Relaxed structures: P42/mnm MgTa2O6(100) on I-42d SiO2(101)

1 cell of MgTa2O6(100) on 2 of SiO2(101), with [010] along [010]; the film is strained by +3.8% and −4.3% in the plane and −0.3% along its normal. The learned potential PET-MAD placed the film on the substrate, for up to three pairs of terminations. DFT then relaxed up to 6 Å on each side of the interface, with the rest of the substrate held and the rest of the film rigid, and the same atoms of each slab alone.

The interface (8 Mg, 88 O, 20 Si and 16 Ta atoms), relaxed in r2SCAN+rVV10:
132
Lattice="4.8856 0 0 0 8.7825 0 0 0 53.76" pbc="T T F"
O 3.47 1.858 6.706
O 1.534 0.347 8.019
Si 2.911 1.29 8.001
O 3.865 0.23 8.898
Si 0.498 8.667 9.09
O 2.578 2.36 9.262
O 0.556 7.126 9.603
O 0.921 0.889 10.697
Si 2.224 2.092 10.769
O 3.499 5.453 10.779
Si 4.723 6.504 10.932
O 1.781 3.452 11.502
O 3.388 1.499 11.721
O 4.134 7.805 11.714
Si 2.342 4.955 11.82
O 1.038 5.882 11.791
Si 4.638 0.527 11.905
O 0.527 0.708 13.3
O 2.97 5.099 13.3
Si 0 0.629 14.823
Si 2.443 5.02 14.823
O 1.221 3.969 14.892
O 3.664 8.36 14.892
O 4.359 2.066 15.33
O 1.916 6.458 15.33
O 1.221 0.164 15.768
Si 0 3.504 15.838
O 3.664 4.555 15.768
Si 2.443 7.895 15.838
O 0.527 3.425 17.36
O 2.97 7.816 17.36
Si 0 3.347 18.883
Si 2.443 7.738 18.883
O 3.664 2.295 18.952
O 1.221 6.687 18.952
O 1.916 0.393 19.39
O 4.359 4.784 19.39
O 1.221 2.882 19.828
O 3.664 7.273 19.828
Si 2.443 1.831 19.898
Si 0 6.222 19.898
O 2.97 1.752 21.42
O 0.527 6.143 21.42
O 0.923 0.887 22.793
Si 2.324 1.688 22.898
Si 0.265 6.037 23.015
O 4.084 4.865 23.334
O 2.072 3.164 23.492
O 4.585 7.44 23.549
O 3.362 0.914 23.841
O 1.652 5.726 23.772
Si 4.806 0.213 23.876
Si 2.692 4.537 24.086
O 0.566 0.421 25.332
O 2.921 4.405 25.685
O 3.813 2.076 26.51
Si 0.336 1.31 26.66
O 1.316 2.59 26.745
Si 2.773 3.261 26.823
O 0.608 0.304 27.899
O 2.788 3.948 28.326
O 2.754 7.145 28.35
O 2.976 1.328 28.745
Ta 1.95 8.528 29.168
Mg 2.233 5.653 29.486
Ta 2.247 2.673 29.853
O 1.023 7.204 30.331
O 1.091 1.341 30.446
O 1.098 4.197 30.373
O 3.481 8.545 30.82
O 3.673 5.647 30.921
O 3.644 2.803 31.031
Ta 4.508 7.296 31.714
Mg 4.61 1.307 31.921
Ta 4.693 4.31 31.943
O 0.75 2.834 32.812
O 0.656 5.741 32.765
O 0.672 8.536 32.801
O 3.179 4.174 33.243
O 3.123 7.207 33.213
O 3.067 1.292 33.276
Ta 2.178 2.78 34.203
Mg 2.177 5.678 34.202
Ta 2.17 8.577 34.203
O 1.278 1.288 35.135
O 1.207 4.158 35.183
O 1.206 7.197 35.184
O 3.65 2.81 35.568
O 3.721 5.678 35.618
O 3.65 8.547 35.566
Mg 4.617 1.288 36.549
Ta 4.622 4.185 36.549
Ta 4.617 7.172 36.548
O 0.702 2.807 37.531
O 0.63 5.679 37.48
O 0.701 8.55 37.529
O 3.146 4.155 37.913
O 3.145 7.202 37.914
O 3.074 1.286 37.965
Ta 2.178 2.78 38.894
Mg 2.177 5.678 38.894
Ta 2.17 8.577 38.894
O 1.278 1.288 39.827
O 1.207 4.158 39.874
O 1.206 7.197 39.876
O 3.65 2.81 40.259
O 3.721 5.678 40.31
O 3.65 8.547 40.257
Mg 4.617 1.288 41.24
Ta 4.622 4.185 41.24
Ta 4.617 7.172 41.239
O 0.671 2.807 42.225
O 0.614 5.678 42.184
O 0.671 8.549 42.225
O 3.055 1.287 42.636
O 3.127 4.171 42.611
O 3.128 7.186 42.613
Ta 2.191 2.765 43.579
Mg 2.229 5.678 43.641
Ta 2.187 8.594 43.579
O 1.231 1.287 44.508
O 1.174 7.185 44.548
O 1.176 4.168 44.552
O 3.523 2.833 44.966
O 3.517 8.521 44.971
O 3.456 5.674 45.308
Ta 4.731 4.191 45.895
Ta 4.731 7.165 45.892
Mg 4.535 1.287 45.972
O 0.519 5.678 46.903
O 0.106 2.856 47.063
O 0.117 8.5 47.057

The strained slab of P42/mnm MgTa2O6(100) alone (8 Mg, 48 O and 16 Ta atoms), relaxed in r2SCAN+rVV10:
72
Lattice="4.8856 0 0 0 8.7825 0 0 0 32" pbc="T T F"
O 3.083 1.78 6.67
O 3.088 7.439 6.668
O 2.708 4.609 6.811
Mg 3.562 0.218 7.758
Ta 3.384 3.123 7.815
Ta 3.382 6.096 7.815
O 4.655 4.611 8.418
O 4.603 1.766 8.739
O 4.6 7.455 8.74
O 1.999 0.218 9.22
O 2.065 3.1 9.17
O 2.064 6.121 9.17
Ta 1.04 1.698 10.138
Mg 1.006 4.61 10.077
Ta 1.035 7.52 10.139
O 0.169 0.22 11.075
O 0.095 3.103 11.107
O 0.093 6.117 11.108
O 2.549 1.741 11.496
O 2.611 4.61 11.536
O 2.548 7.481 11.496
Mg 3.493 0.219 12.481
Ta 3.5 3.118 12.481
Ta 3.492 6.103 12.481
O 4.392 4.611 13.413
O 4.463 1.738 13.463
O 4.463 7.481 13.461
O 2.02 3.087 13.844
O 2.019 6.133 13.846
O 1.949 0.218 13.896
Ta 1.053 1.713 14.826
Mg 1.053 4.611 14.827
Ta 1.048 7.508 14.827
O 0.154 0.22 15.759
O 0.083 3.091 15.808
O 0.082 6.13 15.809
O 2.525 1.743 16.192
O 2.595 4.609 16.243
O 2.524 7.479 16.191
Mg 3.493 0.219 17.172
Ta 3.5 3.118 17.173
Ta 3.492 6.103 17.173
O 4.392 4.611 18.105
O 4.463 1.738 18.154
O 4.463 7.481 18.153
O 2.02 3.087 18.536
O 2.019 6.133 18.538
O 1.949 0.218 18.588
Ta 1.053 1.713 19.518
Mg 1.053 4.611 19.519
Ta 1.048 7.508 19.519
O 0.17 0.219 20.463
O 0.114 3.09 20.503
O 0.114 6.13 20.504
O 2.542 1.727 20.891
O 2.615 4.61 20.915
O 2.543 7.494 20.889
Mg 3.441 0.219 21.92
Ta 3.483 3.135 21.858
Ta 3.479 6.089 21.858
O 4.496 1.726 22.827
O 4.439 4.61 22.787
O 4.493 7.492 22.83
O 2.153 3.062 23.25
O 2.147 6.156 23.244
O 2.214 0.215 23.586
Ta 0.939 1.705 24.17
Ta 0.938 7.514 24.173
Mg 1.135 4.611 24.251
O 0.265 0.219 25.181
O 0.667 3.04 25.336
O 0.678 6.179 25.342

The interface (8 Mg, 88 O, 20 Si and 16 Ta atoms), relaxed in r2SCAN+rVV10:
132
Lattice="4.8856 0 0 0 8.7825 0 0 0 53.76" pbc="T T F"
O 2.975 2.514 7.238
Si 2.403 2.222 8.63
O 1.163 1.141 8.807
O 3.547 5.538 8.839
Si 4.617 6.591 9.293
O 4.251 8.094 9.328
O 1.742 3.575 9.415
O 1.177 6.148 9.665
Si 4.835 0.843 9.786
O 3.536 1.757 9.776
Si 2.328 4.968 9.805
O 0.502 0.658 11.298
O 2.955 5.136 11.284
Si 0 0.629 12.832
Si 2.443 5.02 12.832
O 1.221 3.969 12.901
O 3.664 8.36 12.901
O 4.359 2.066 13.339
O 1.916 6.458 13.339
O 1.221 0.164 13.777
Si 0 3.504 13.846
O 3.664 4.555 13.777
Si 2.443 7.895 13.846
O 0.527 3.425 15.369
O 2.97 7.816 15.369
Si 0 3.347 16.891
Si 2.443 7.738 16.891
O 3.664 2.295 16.961
O 1.221 6.687 16.961
O 1.916 0.393 17.399
O 4.359 4.784 17.399
O 1.221 2.882 17.837
O 3.664 7.273 17.837
Si 2.443 1.831 17.906
Si 0 6.222 17.906
O 2.97 1.752 19.429
O 0.527 6.143 19.429
O 1.221 0.622 21.021
Si 2.443 1.673 20.951
O 3.664 5.013 21.021
Si 0 6.065 20.951
O 1.916 3.111 21.459
O 4.359 7.502 21.459
O 3.67 1.206 21.901
O 1.22 5.605 21.888
Si 0.006 0.148 21.986
Si 2.438 4.556 21.957
O 0.524 0.003 23.513
O 2.974 4.521 23.454
Si 3.072 4.662 25.045
Si 0.141 0.261 25.066
O 0.214 1.835 25.328
O 4.625 4.443 25.421
O 3.524 8.551 25.354
O 2.576 6.119 25.506
O 2.163 3.501 25.692
Si 0.618 3.221 26.03
O 1.081 8.198 26.087
Si 2.568 7.57 26.19
O 0.281 3.17 27.606
O 3.035 7.443 27.767
O 2.817 1.64 27.93
O 2.832 4.692 28.007
Ta 3.621 3.037 28.719
Mg 3.483 0.209 29.073
Ta 3.415 6.022 29.204
O 4.554 1.741 29.929
O 4.5 4.688 29.922
O 4.57 7.495 29.878
O 2.102 3.132 30.281
O 1.979 0.208 30.409
O 1.998 6.137 30.376
Ta 1.137 1.833 31.216
Mg 1.055 4.64 31.349
Ta 0.983 7.615 31.408
O 0.145 0.266 32.254
O 0.121 3.096 32.3
O 0.08 6.147 32.31
O 2.554 1.752 32.677
O 2.618 4.623 32.728
O 2.525 7.488 32.68
Mg 3.498 0.223 33.669
Ta 3.505 3.121 33.67
Ta 3.497 6.107 33.67
O 4.397 4.615 34.602
O 4.468 7.485 34.65
O 4.469 1.742 34.651
O 2.026 3.091 35.033
O 2.025 6.137 35.035
O 1.954 0.222 35.085
Ta 1.059 1.716 36.015
Mg 1.059 4.614 36.016
Ta 1.054 7.512 36.016
O 0.159 0.223 36.948
O 0.089 3.094 36.997
O 0.088 6.133 36.998
O 2.53 1.746 37.381
O 2.601 4.613 37.432
O 2.53 7.482 37.38
Mg 3.498 0.223 38.361
Ta 3.505 3.121 38.361
Ta 3.497 6.107 38.361
O 4.469 1.742 39.343
O 4.397 4.615 39.294
O 4.468 7.485 39.341
O 2.026 3.091 39.724
O 2.025 6.137 39.726
O 1.954 0.222 39.777
Ta 1.059 1.716 40.706
Mg 1.059 4.614 40.707
Ta 1.054 7.512 40.707
O 0.176 0.223 41.651
O 0.119 3.094 41.692
O 0.119 6.133 41.693
O 2.547 1.731 42.08
O 2.62 4.614 42.104
O 2.549 7.498 42.078
Ta 3.489 3.138 43.047
Ta 3.484 6.092 43.047
Mg 3.447 0.223 43.108
O 4.502 1.73 44.015
O 4.444 4.614 43.976
O 4.499 7.495 44.019
O 2.158 3.066 44.438
O 2.153 6.16 44.433
O 2.22 0.219 44.775
Ta 0.944 1.709 45.359
Mg 1.141 4.614 45.44
Ta 0.944 7.518 45.362
O 0.271 0.223 46.37
O 0.673 3.044 46.525
O 0.684 6.183 46.53
